Relaxed surfaces of LaNiAg (Cmcm)

Miller indices refer to the conventional cell with roughly a = 3.8 Å, b = 17.2 Å, c = 4.0 Å. A slab's termination, or an adsorbate's site, needn't be the most stable one. Unless it was free, the lattice is the bulk crystal's, which may come from another functional.

A (111) slab (8 Ag, 8 La and 8 Ni atoms), relaxed in RPBE:
24
Lattice="5.6006 0 0 1.3671 8.7717 0 0 0 25.0828" pbc="T T F"
La 3.331 2.039 8.023
Ni 0.426 1.118 8.104
Ag 6.107 3.863 8.451
Ag 3.355 5.345 8.672
La 6.193 7.226 8.753
Ni 3.384 8.218 8.981
Ni 3.544 0.635 10.5
La 0.705 1.6 10.782
Ag 3.516 3.421 11.056
Ag 6.351 4.942 11.233
La 3.528 6.758 11.559
Ni 6.345 7.736 11.674
Ni 0.755 0.142 13.408
La 3.571 1.12 13.524
Ag 0.748 2.936 13.85
Ag 3.584 4.457 14.027
La 6.395 6.278 14.3
Ni 3.556 7.243 14.582
Ni 5.083 8.432 16.101
La 0.907 0.652 16.33
Ag 3.745 2.533 16.411
Ag 0.993 4.015 16.631
Ni 1.074 6.76 16.979
La 3.769 5.839 17.06

A (111) slab with O added as an adsorbate (16 Ag, 16 La, 16 Ni and 1 O atoms), relaxed in RPBE with the first 24 atoms held:
49
Lattice="-4.2335 8.7717 0 -11.2013 0 0 0 0 25.0828" pbc="T T F"
La -7.871 2.039 6.773
La -2.27 2.039 6.773
Ni -10.776 1.118 6.854
Ni -5.175 1.118 6.854
Ag -10.695 3.863 7.201
Ag -5.095 3.863 7.201
Ag -13.447 5.345 7.422
Ag -7.846 5.345 7.422
La -10.609 7.226 7.503
La -5.008 7.226 7.503
Ni -13.418 8.218 7.731
Ni -7.818 8.218 7.731
Ni -7.658 0.635 9.25
Ni -2.057 0.635 9.25
La -10.496 1.6 9.532
La -4.896 1.6 9.532
Ag -7.685 3.421 9.806
Ag -2.084 3.421 9.806
Ag -10.45 4.942 9.983
Ag -4.85 4.942 9.983
La -13.273 6.758 10.309
La -7.673 6.758 10.309
Ni -10.457 7.736 10.424
Ni -4.857 7.736 10.424
Ni -10.423 0.111 12.158
Ni -4.832 0.138 12.152
La -7.608 1.118 12.271
La -2.009 1.128 12.27
Ag -4.824 2.949 12.58
Ag -10.429 2.888 12.66
Ag -7.596 4.448 12.76
Ag -13.242 4.472 12.833
La -10.402 6.24 13.035
La -4.811 6.297 13.073
Ni -7.674 7.221 13.284
Ni -13.185 7.284 13.277
Ni -11.588 8.43 14.744
Ni -6.236 8.469 14.786
La -4.68 0.662 15.071
Ag -7.447 2.532 15.139
Ag -1.825 2.534 15.154
La -10.255 0.572 15.357
Ag -10.218 3.994 15.413
Ag -4.619 4.042 15.356
Ni -10.081 6.747 15.706
La -7.462 5.815 15.845
Ni -4.798 6.759 15.8
La -13.037 5.928 15.995
O -14.358 7.527 16.671

A (111) slab with O2H added as an adsorbate (16 Ag, 1 H, 16 La, 16 Ni and 2 O atoms), relaxed in RPBE with the first 24 atoms held:
51
Lattice="-4.2335 8.7717 0 -11.2013 0 0 0 0 25.0828" pbc="T T F"
La -7.871 2.039 6.773
La -2.27 2.039 6.773
Ni -10.776 1.118 6.854
Ni -5.175 1.118 6.854
Ag -10.695 3.863 7.201
Ag -5.095 3.863 7.201
Ag -13.447 5.345 7.422
Ag -7.846 5.345 7.422
La -10.609 7.226 7.503
La -5.008 7.226 7.503
Ni -13.418 8.218 7.731
Ni -7.818 8.218 7.731
Ni -7.658 0.635 9.25
Ni -2.057 0.635 9.25
La -10.496 1.6 9.532
La -4.896 1.6 9.532
Ag -7.685 3.421 9.806
Ag -2.084 3.421 9.806
Ag -10.45 4.942 9.983
Ag -4.85 4.942 9.983
La -13.273 6.758 10.309
La -7.673 6.758 10.309
Ni -10.457 7.736 10.424
Ni -4.857 7.736 10.424
Ni -10.435 0.126 12.144
Ni -4.795 0.146 12.118
La -7.6 1.09 12.27
La -2.016 1.146 12.26
Ag -4.821 2.98 12.482
Ag -10.396 2.932 12.617
Ag -7.587 4.467 12.734
Ag -13.243 4.508 12.949
La -10.405 6.287 13.069
La -4.798 6.337 13.081
Ni -13.19 7.294 13.224
Ni -7.638 7.246 13.279
Ni -6.152 8.42 14.849
Ni -11.619 8.434 14.93
La -4.733 0.616 15.053
Ag -7.456 2.572 15.074
La -10.292 0.651 15.241
Ag -1.909 2.526 15.16
Ag -4.681 3.945 15.22
Ag -10.358 4.011 15.416
Ni -10.012 6.686 15.76
La -7.475 5.787 15.852
Ni -4.977 6.718 16.057
La -13.156 5.994 16.225
O -13.102 8.163 16.368
O -3.9 6.119 17.632
H -4.01 6.774 18.342

A (111) slab with O2H added as an adsorbate (16 Ag, 1 H, 16 La, 16 Ni and 2 O atoms), relaxed in RPBE with the first 24 atoms held:
51
Lattice="-4.2335 8.7717 0 -11.2013 0 0 0 0 25.0828" pbc="T T F"
La -7.871 2.039 6.773
La -2.27 2.039 6.773
Ni -10.776 1.118 6.854
Ni -5.175 1.118 6.854
Ag -10.695 3.863 7.201
Ag -5.095 3.863 7.201
Ag -13.447 5.345 7.422
Ag -7.846 5.345 7.422
La -10.609 7.226 7.503
La -5.008 7.226 7.503
Ni -13.418 8.218 7.731
Ni -7.818 8.218 7.731
Ni -7.658 0.635 9.25
Ni -2.057 0.635 9.25
La -10.496 1.6 9.532
La -4.896 1.6 9.532
Ag -7.685 3.421 9.806
Ag -2.084 3.421 9.806
Ag -10.45 4.942 9.983
Ag -4.85 4.942 9.983
La -13.273 6.758 10.309
La -7.673 6.758 10.309
Ni -10.457 7.736 10.424
Ni -4.857 7.736 10.424
Ni -10.429 0.126 12.158
Ni -4.832 0.119 12.162
La -7.613 1.135 12.281
La -2.013 1.094 12.263
Ag -10.461 2.927 12.592
Ag -4.82 2.884 12.659
Ag -13.221 4.445 12.752
Ag -7.649 4.477 12.897
La -4.816 6.246 13.048
La -10.416 6.282 13.022
Ni -13.252 7.24 13.34
Ni -7.644 7.299 13.396
Ni -5.992 8.431 14.78
Ni -11.703 8.488 14.825
La -10.226 0.65 15.092
Ag -1.812 2.507 15.103
La -4.628 0.578 15.209
Ag -7.325 2.536 15.185
Ag -9.998 4.005 15.317
Ag -4.585 3.99 15.398
Ni -10.341 6.653 15.648
Ni -4.407 6.735 15.662
La -12.968 5.773 15.807
La -7.323 5.932 16.187
O -8.464 7.985 17.605
H -9.362 7.607 17.768
O -7.573 6.944 18.203

A (111) slab (16 Ag, 16 La and 16 Ni atoms), relaxed in RPBE with the first 24 atoms held:
48
Lattice="-4.2335 8.7717 0 -11.2013 0 0 0 0 25.0828" pbc="T T F"
La -7.871 2.039 6.773
La -2.27 2.039 6.773
Ni -10.776 1.118 6.854
Ni -5.175 1.118 6.854
Ag -10.695 3.863 7.201
Ag -5.095 3.863 7.201
Ag -13.447 5.345 7.422
Ag -7.846 5.345 7.422
La -10.609 7.226 7.503
La -5.008 7.226 7.503
Ni -13.418 8.218 7.731
Ni -7.818 8.218 7.731
Ni -7.658 0.635 9.25
Ni -2.057 0.635 9.25
La -10.496 1.6 9.532
La -4.896 1.6 9.532
Ag -7.685 3.421 9.806
Ag -2.084 3.421 9.806
Ag -10.45 4.942 9.983
Ag -4.85 4.942 9.983
La -13.273 6.758 10.309
La -7.673 6.758 10.309
Ni -10.457 7.736 10.424
Ni -4.857 7.736 10.424
Ni -10.432 0.137 12.159
Ni -4.832 0.138 12.159
La -7.618 1.117 12.274
La -2.017 1.117 12.276
Ag -10.442 2.933 12.601
Ag -4.839 2.932 12.6
Ag -13.21 4.452 12.782
Ag -7.611 4.452 12.78
La -10.401 6.273 13.051
La -4.801 6.272 13.051
Ni -13.245 7.236 13.334
Ni -7.641 7.239 13.334
Ni -11.713 8.426 14.848
Ni -6.111 8.427 14.85
La -10.287 0.649 15.083
La -4.689 0.647 15.08
Ag -7.451 2.531 15.163
Ag -1.849 2.531 15.159
Ag -10.207 4.009 15.38
Ag -4.604 4.009 15.384
Ni -10.124 6.753 15.724
Ni -4.518 6.756 15.727
La -13.028 5.833 15.815
La -7.43 5.837 15.811

A (111) slab (8 Ag, 8 La and 8 Ni atoms), relaxed in r2SCAN:
24
Lattice="5.4711 0 0 1.3423 8.63 0 0 0 24.8658" pbc="T T F"
La 3.257 2.024 7.972
Ni 0.454 1.115 8.134
Ag 5.962 3.808 8.501
Ag 3.272 5.215 8.704
La 6.06 7.078 8.666
Ni 3.32 8.068 8.955
Ni 3.484 0.624 10.41
La 0.706 1.579 10.733
Ag 3.46 3.385 10.989
Ag 6.219 4.84 11.165
La 3.452 6.642 11.476
Ni 6.206 7.607 11.572
Ni 0.709 0.156 13.294
La 3.463 1.121 13.39
Ag 0.696 2.923 13.7
Ag 3.455 4.378 13.876
La 6.209 6.184 14.133
Ni 3.431 7.139 14.456
Ni 4.937 8.325 15.911
La 0.855 0.685 16.199
Ag 3.643 2.548 16.162
Ag 0.953 3.956 16.364
Ni 6.461 6.648 16.731
La 3.658 5.739 16.894

A (111) slab with H2O added as an adsorbate (16 Ag, 2 H, 16 La, 16 Ni and 1 O atoms), relaxed in r2SCAN with the first 24 atoms held:
51
Lattice="-4.1288 8.63 0 -10.9421 0 0 0 0 24.8658" pbc="T T F"
La -7.685 2.024 6.722
La -2.214 2.024 6.722
Ni -10.488 1.115 6.884
Ni -5.017 1.115 6.884
Ag -10.451 3.808 7.251
Ag -4.98 3.808 7.251
La -10.353 7.078 7.416
La -4.882 7.078 7.416
Ag -13.141 5.215 7.454
Ag -7.67 5.215 7.454
Ni -13.093 8.068 7.705
Ni -7.622 8.068 7.705
Ni -7.458 0.624 9.16
Ni -1.987 0.624 9.16
La -10.236 1.579 9.483
La -4.765 1.579 9.483
Ag -7.482 3.385 9.739
Ag -2.011 3.385 9.739
Ag -10.194 4.84 9.915
Ag -4.723 4.84 9.915
La -12.961 6.642 10.226
La -7.49 6.642 10.226
Ni -10.207 7.607 10.322
Ni -4.736 7.607 10.322
Ni -10.223 0.144 12.044
Ni -4.745 0.131 12.051
La -7.462 1.123 12.138
La -1.997 1.121 12.136
Ag -10.228 2.923 12.438
Ag -4.752 2.894 12.487
Ag -12.944 4.363 12.621
Ag -7.49 4.379 12.641
La -10.213 6.173 12.88
La -4.731 6.152 12.886
Ni -12.983 7.125 13.193
Ni -7.503 7.15 13.249
Ni -11.495 8.354 14.638
Ni -5.909 8.362 14.572
La -10.07 0.692 14.931
Ag -1.845 2.532 14.918
Ag -7.296 2.554 14.929
La -4.635 0.66 15.027
Ag -10.022 3.933 15.12
Ag -4.604 3.938 15.159
Ni -10.094 6.599 15.449
Ni -4.523 6.637 15.491
La -12.813 5.713 15.63
La -7.342 5.766 15.685
H -6.484 8.392 16.742
O -7.35 8.116 17.169
H -7.307 8.376 18.098

A (111) slab with H2O added as an adsorbate (16 Ag, 2 H, 16 La, 16 Ni and 1 O atoms), relaxed in r2SCAN with the first 24 atoms held:
51
Lattice="-4.1288 8.63 0 -10.9421 0 0 0 0 24.8658" pbc="T T F"
La -7.685 2.024 6.722
La -2.214 2.024 6.722
Ni -10.488 1.115 6.884
Ni -5.017 1.115 6.884
Ag -10.451 3.808 7.251
Ag -4.98 3.808 7.251
La -10.353 7.078 7.416
La -4.882 7.078 7.416
Ag -13.141 5.215 7.454
Ag -7.67 5.215 7.454
Ni -13.093 8.068 7.705
Ni -7.622 8.068 7.705
Ni -7.458 0.624 9.16
Ni -1.987 0.624 9.16
La -10.236 1.579 9.483
La -4.765 1.579 9.483
Ag -7.482 3.385 9.739
Ag -2.011 3.385 9.739
Ag -10.194 4.84 9.915
Ag -4.723 4.84 9.915
La -12.961 6.642 10.226
La -7.49 6.642 10.226
Ni -10.207 7.607 10.322
Ni -4.736 7.607 10.322
Ni -10.214 0.149 12.037
Ni -4.748 0.152 12.037
La -7.46 1.121 12.146
La -1.998 1.124 12.139
Ag -10.228 2.929 12.438
Ag -4.763 2.932 12.439
Ag -12.954 4.381 12.646
Ag -7.482 4.373 12.644
La -10.209 6.181 12.886
La -4.727 6.184 12.888
Ni -7.515 7.135 13.212
Ni -12.964 7.158 13.238
Ni -11.439 8.318 14.683
Ni -5.995 8.324 14.652
La -10.084 0.675 14.912
La -4.596 0.685 14.939
Ag -7.299 2.528 14.94
Ag -1.813 2.542 14.925
Ag -9.996 3.946 15.116
Ag -4.512 3.942 15.114
Ni -9.893 6.643 15.463
Ni -4.491 6.633 15.47
La -7.274 5.722 15.656
La -12.763 5.714 15.755
H -11.379 7.604 17.336
O -12.08 7.142 17.856
H -12.592 7.835 18.287

A (111) slab with H2O added as an adsorbate (16 Ag, 2 H, 16 La, 16 Ni and 1 O atoms), relaxed in r2SCAN with the first 24 atoms held:
51
Lattice="-4.1288 8.63 0 -10.9421 0 0 0 0 24.8658" pbc="T T F"
La -7.685 2.024 6.722
La -2.214 2.024 6.722
Ni -10.488 1.115 6.884
Ni -5.017 1.115 6.884
Ag -10.451 3.808 7.251
Ag -4.98 3.808 7.251
La -10.353 7.078 7.416
La -4.882 7.078 7.416
Ag -13.141 5.215 7.454
Ag -7.67 5.215 7.454
Ni -13.093 8.068 7.705
Ni -7.622 8.068 7.705
Ni -7.458 0.624 9.16
Ni -1.987 0.624 9.16
La -10.236 1.579 9.483
La -4.765 1.579 9.483
Ag -7.482 3.385 9.739
Ag -2.011 3.385 9.739
Ag -10.194 4.84 9.915
Ag -4.723 4.84 9.915
La -12.961 6.642 10.226
La -7.49 6.642 10.226
Ni -10.207 7.607 10.322
Ni -4.736 7.607 10.322
Ni -10.214 0.143 12.03
Ni -4.746 0.15 12.042
La -7.467 1.116 12.139
La -1.99 1.121 12.146
Ag -4.756 2.92 12.449
Ag -10.224 2.906 12.466
Ag -12.96 4.377 12.628
Ag -7.479 4.375 12.62
La -10.206 6.174 12.889
La -4.734 6.18 12.886
Ni -12.987 7.145 13.208
Ni -7.511 7.131 13.197
Ni -11.473 8.314 14.648
Ni -6.029 8.311 14.671
Ag -7.285 2.553 14.897
Ag -1.841 2.558 14.925
La -4.615 0.675 14.95
La -10.066 0.709 15.053
Ag -4.53 3.943 15.119
Ag -10.026 3.953 15.128
Ni -9.972 6.632 15.489
Ni -4.523 6.629 15.478
La -12.777 5.738 15.653
La -7.297 5.728 15.652
H -4.781 8.627 17.288
O -11.012 0.75 17.527
H -11.605 1.518 17.498

A (111) slab with NH3 added as an adsorbate (16 Ag, 3 H, 16 La, 1 N and 16 Ni atoms), relaxed in r2SCAN with the first 24 atoms held:
52
Lattice="-4.1288 8.63 0 -10.9421 0 0 0 0 24.8658" pbc="T T F"
La -7.685 2.024 6.722
La -2.214 2.024 6.722
Ni -10.488 1.115 6.884
Ni -5.017 1.115 6.884
Ag -10.451 3.808 7.251
Ag -4.98 3.808 7.251
La -10.353 7.078 7.416
La -4.882 7.078 7.416
Ag -13.141 5.215 7.454
Ag -7.67 5.215 7.454
Ni -13.093 8.068 7.705
Ni -7.622 8.068 7.705
Ni -7.458 0.624 9.16
Ni -1.987 0.624 9.16
La -10.236 1.579 9.483
La -4.765 1.579 9.483
Ag -7.482 3.385 9.739
Ag -2.011 3.385 9.739
Ag -10.194 4.84 9.915
Ag -4.723 4.84 9.915
La -12.961 6.642 10.226
La -7.49 6.642 10.226
Ni -10.207 7.607 10.322
Ni -4.736 7.607 10.322
Ni -10.22 0.154 12.035
Ni -4.749 0.15 12.04
La -7.462 1.116 12.146
La -1.998 1.125 12.14
Ag -4.762 2.929 12.445
Ag -10.223 2.925 12.454
Ag -12.948 4.375 12.627
Ag -7.473 4.368 12.63
La -10.2 6.173 12.898
La -4.723 6.181 12.892
Ni -7.505 7.131 13.193
Ni -12.964 7.163 13.207
Ni -11.464 8.302 14.679
Ni -6.008 8.327 14.653
La -10.097 0.67 14.922
La -4.609 0.68 14.937
Ag -7.314 2.525 14.937
Ag -1.831 2.541 14.927
Ag -10.015 3.94 15.144
Ag -4.534 3.939 15.125
Ni -9.93 6.638 15.494
Ni -4.516 6.634 15.486
La -7.291 5.722 15.634
La -12.776 5.701 15.741
H -11.591 7.494 17.842
N -12.172 6.728 18.184
H -11.573 6.149 18.763
H -12.895 7.121 18.777

A (010) slab (2 Ag, 2 La and 2 Ni atoms), relaxed in r2SCAN:
6
Lattice="3.8324 0 0 0 3.9045 0 0 0 22.8036" pbc="T T F"
Ag 0 2.928 7.925
La 1.916 0.976 9.678
Ni 0 2.928 10.716
Ni 0 0.976 12.088
La 1.916 2.928 13.125
Ag 0 0.976 14.879

A (010) slab with H2O added as an adsorbate (8 Ag, 2 H, 8 La, 8 Ni and 1 O atoms), relaxed in r2SCAN with the first 12 atoms held:
27
Lattice="0 7.809 0 -7.6649 -3.9045 0 0 0 22.8036" pbc="T T F"
Ag -3.832 -0.976 6.675
Ag -3.832 2.928 6.675
Ag 0 2.928 6.675
Ag 0 6.833 6.675
La -5.749 -2.928 8.428
La -5.749 0.976 8.428
La -1.916 0.976 8.428
La -1.916 4.881 8.428
Ni -3.832 -0.976 9.466
Ni -3.832 2.928 9.466
Ni 0 2.928 9.466
Ni 0 6.833 9.466
Ni -7.551 -2.935 10.872
Ni -7.551 0.983 10.872
Ni -3.967 0.987 10.878
Ni -3.967 4.87 10.878
La -2.024 -0.976 11.667
La -1.831 2.928 11.716
La -5.752 2.928 11.953
La -5.767 -0.976 12.133
Ag -0.412 0.67 13.64
Ag -3.451 1.178 13.634
Ag -3.451 4.679 13.634
Ag -0.412 5.187 13.64
O -5.817 -0.976 14.804
H -6.271 -1.751 15.17
H -6.271 -0.202 15.17

A (010) slab with H2O added as an adsorbate (8 Ag, 2 H, 8 La, 8 Ni and 1 O atoms), relaxed in r2SCAN with the first 12 atoms held:
27
Lattice="0 7.809 0 -7.6649 -3.9045 0 0 0 22.8036" pbc="T T F"
Ag -3.832 -0.976 6.675
Ag -3.832 2.928 6.675
Ag 0 2.928 6.675
Ag 0 6.833 6.675
La -5.749 -2.928 8.428
La -5.749 0.976 8.428
La -1.916 0.976 8.428
La -1.916 4.881 8.428
Ni -3.832 -0.976 9.466
Ni -3.832 2.928 9.466
Ni 0 2.928 9.466
Ni 0 6.833 9.466
Ni -7.558 0.979 10.833
Ni -3.929 0.979 10.833
Ni -7.572 -2.924 10.939
Ni -3.942 4.877 10.863
La -1.929 -0.972 11.725
La -1.904 2.929 11.74
La -5.745 -0.963 11.99
La -5.738 2.928 11.987
Ag -0.271 0.939 13.644
Ag -3.58 0.993 13.613
Ag -3.477 4.86 13.633
Ag -0.322 4.951 13.621
H -0.656 3.016 15.591
O -0.656 2.075 15.83
H -1.593 1.871 15.957

A (010) slab with NH3 added as an adsorbate (8 Ag, 3 H, 8 La, 1 N and 8 Ni atoms), relaxed in r2SCAN with the first 12 atoms held:
28
Lattice="0 7.809 0 -7.6649 -3.9045 0 0 0 22.8036" pbc="T T F"
Ag -3.832 -0.976 6.675
Ag -3.832 2.928 6.675
Ag 0 2.928 6.675
Ag 0 6.833 6.675
La -5.749 -2.928 8.428
La -5.749 0.976 8.428
La -1.916 0.976 8.428
La -1.916 4.881 8.428
Ni -3.832 -0.976 9.466
Ni -3.832 2.928 9.466
Ni 0 2.928 9.466
Ni 0 6.833 9.466
Ni -7.535 -2.937 10.881
Ni -7.535 0.985 10.881
Ni -3.96 0.987 10.879
Ni -3.96 4.87 10.879
La -2.029 -0.976 11.67
La -1.799 2.928 11.687
La -5.739 2.928 11.94
La -5.753 -0.976 12.185
Ag -0.413 0.657 13.634
Ag -3.416 1.253 13.632
Ag -3.416 4.603 13.632
Ag -0.413 5.2 13.634
N -5.83 -0.976 14.947
H -5.37 -1.794 15.34
H -6.785 -0.976 15.298
H -5.37 -0.158 15.34

A (010) slab with NH3 added as an adsorbate (8 Ag, 3 H, 8 La, 1 N and 8 Ni atoms), relaxed in r2SCAN with the first 12 atoms held:
28
Lattice="0 7.809 0 -7.6649 -3.9045 0 0 0 22.8036" pbc="T T F"
Ag -3.832 -0.976 6.675
Ag -3.832 2.928 6.675
Ag 0 2.928 6.675
Ag 0 6.833 6.675
La -5.749 -2.928 8.428
La -5.749 0.976 8.428
La -1.916 0.976 8.428
La -1.916 4.881 8.428
Ni -3.832 -0.976 9.466
Ni -3.832 2.928 9.466
Ni 0 2.928 9.466
Ni 0 6.833 9.466
Ni -3.778 4.882 10.83
Ni -0.069 4.882 10.82
Ni -3.757 0.976 10.851
Ni -0.054 0.977 10.987
La -5.747 -0.973 11.77
La -5.746 2.933 11.772
La -1.931 -0.984 11.945
La -1.931 2.944 11.939
Ag -7.519 -2.912 13.637
Ag -7.43 0.994 13.62
Ag -4.096 0.978 13.628
Ag -3.994 4.884 13.621
N -7.521 -2.522 15.937
H -7.103 -1.61 16.091
H -6.955 -3.211 16.418
H -0.781 1.385 16.353

A (010) slab (8 Ag, 8 La and 8 Ni atoms), relaxed in r2SCAN with the first 12 atoms held:
24
Lattice="0 7.809 0 -7.6649 -3.9045 0 0 0 22.8036" pbc="T T F"
Ag -3.832 -0.976 6.675
Ag -3.832 2.928 6.675
Ag 0 2.928 6.675
Ag 0 6.833 6.675
La -5.749 -2.928 8.428
La -5.749 0.976 8.428
La -1.916 0.976 8.428
La -1.916 4.881 8.428
Ni -3.832 -0.976 9.466
Ni -3.832 2.928 9.466
Ni 0 2.928 9.466
Ni 0 6.833 9.466
Ni -7.535 -2.928 10.858
Ni -7.535 0.976 10.858
Ni -3.962 0.976 10.857
Ni -3.962 4.881 10.857
La -1.923 -0.976 11.71
La -1.907 2.928 11.716
La -5.748 -0.976 12.027
La -5.747 2.928 12.017
Ag -3.471 0.988 13.628
Ag -0.358 0.955 13.628
Ag -3.471 4.869 13.628
Ag -0.358 4.902 13.628

A (010) slab (2 Ag, 2 La and 2 Ni atoms), relaxed in RPBE:
6
Lattice="3.9133 0 0 0 4.0067 0 0 0 22.8605" pbc="T T F"
Ag 0 3.005 7.879
La 1.957 1.002 9.709
Ni 0 3.005 10.725
Ni 0 1.002 12.136
La 1.957 3.005 13.151
Ag 0 1.002 14.982

A (010) slab with O added as an adsorbate (8 Ag, 8 La, 8 Ni and 1 O atoms), relaxed in RPBE with the first 12 atoms held:
25
Lattice="0 8.0134 0 -7.8265 -4.0067 0 0 0 22.8605" pbc="T T F"
Ag -3.913 -1.002 6.629
Ag -3.913 3.005 6.629
Ag 0 3.005 6.629
Ag 0 7.012 6.629
La -5.87 -3.005 8.459
La -5.87 1.002 8.459
La -1.957 1.002 8.459
La -1.957 5.008 8.459
Ni -3.913 -1.002 9.475
Ni -3.913 3.005 9.475
Ni 0 3.005 9.475
Ni 0 7.012 9.475
Ni -0.022 1.002 10.766
Ni -3.876 5.008 10.765
Ni -7.755 1.002 10.908
Ni -3.984 1.002 10.907
La -1.951 -0.999 11.758
La -1.951 3.002 11.758
La -5.87 -1.146 12.283
La -5.87 3.149 12.283
O -5.855 5.008 13.492
Ag -3.53 1.002 13.711
Ag -0.398 5.008 13.714
Ag -0.603 1.002 13.879
Ag -3.316 5.008 13.863

A (010) slab (8 Ag, 8 La and 8 Ni atoms), relaxed in RPBE with the first 12 atoms held:
24
Lattice="0 8.0134 0 -7.8265 -4.0067 0 0 0 22.8605" pbc="T T F"
Ag -3.913 -1.002 6.629
Ag -3.913 3.005 6.629
Ag 0 3.005 6.629
Ag 0 7.012 6.629
La -5.87 -3.005 8.459
La -5.87 1.002 8.459
La -1.957 1.002 8.459
La -1.957 5.008 8.459
Ni -3.913 -1.002 9.475
Ni -3.913 3.005 9.475
Ni 0 3.005 9.475
Ni 0 7.012 9.475
Ni -7.814 -3.005 10.883
Ni -7.815 1.002 10.883
Ni -3.925 1.002 10.883
Ni -3.926 5.008 10.883
La -5.87 -1.003 11.915
La -1.956 -1.002 11.891
La -5.87 3.006 11.915
La -1.956 3.005 11.891
Ag -3.883 1.002 13.729
Ag -0.03 1.002 13.731
Ag -3.883 5.008 13.731
Ag -0.03 5.008 13.73

A (010) slab with O2H added as an adsorbate (8 Ag, 1 H, 8 La, 8 Ni and 2 O atoms), relaxed in RPBE with the first 12 atoms held:
27
Lattice="0 8.0134 0 -7.8265 -4.0067 0 0 0 22.8605" pbc="T T F"
Ag -3.913 -1.002 6.629
Ag -3.913 3.005 6.629
Ag 0 3.005 6.629
Ag 0 7.012 6.629
La -5.87 -3.005 8.459
La -5.87 1.002 8.459
La -1.957 1.002 8.459
La -1.957 5.008 8.459
Ni -3.913 -1.002 9.475
Ni -3.913 3.005 9.475
Ni 0 3.005 9.475
Ni 0 7.012 9.475
Ni -3.892 5.008 10.74
Ni -7.792 1.001 10.787
Ni -0.01 1.001 10.834
Ni -3.94 1.001 10.888
La -1.947 3.022 11.732
La -1.946 6.994 11.733
La -5.875 -1.037 12.409
La -5.875 3.04 12.41
O -5.633 5.008 13.5
Ag -3.33 1.003 13.714
Ag -0.495 1.004 13.784
Ag -3.392 5.006 13.894
O -6.203 1.003 13.997
Ag -0.715 5.005 13.983
H -5.888 1 14.919

A (010) slab with O2H added as an adsorbate (8 Ag, 1 H, 8 La, 8 Ni and 2 O atoms), relaxed in RPBE with the first 12 atoms held:
27
Lattice="0 8.0134 0 -7.8265 -4.0067 0 0 0 22.8605" pbc="T T F"
Ag -3.913 -1.002 6.629
Ag -3.913 3.005 6.629
Ag 0 3.005 6.629
Ag 0 7.012 6.629
La -5.87 -3.005 8.459
La -5.87 1.002 8.459
La -1.957 1.002 8.459
La -1.957 5.008 8.459
Ni -3.913 -1.002 9.475
Ni -3.913 3.005 9.475
Ni 0 3.005 9.475
Ni 0 7.012 9.475
Ni -3.795 0.998 10.912
Ni -0.103 0.996 10.903
Ni -3.79 5.013 10.917
Ni -0.1 5.014 10.92
La -5.793 -0.997 11.723
La -5.915 3.007 11.755
La -1.946 3.004 11.937
La -1.983 -1.003 12.389
Ag -7.409 -2.75 13.715
Ag -7.388 0.753 13.716
Ag -4.286 1.244 13.73
Ag -4.311 4.808 13.727
O -2.949 -0.957 14.524
O -1.541 6.69 14.967
H -1.276 -0.513 15.448
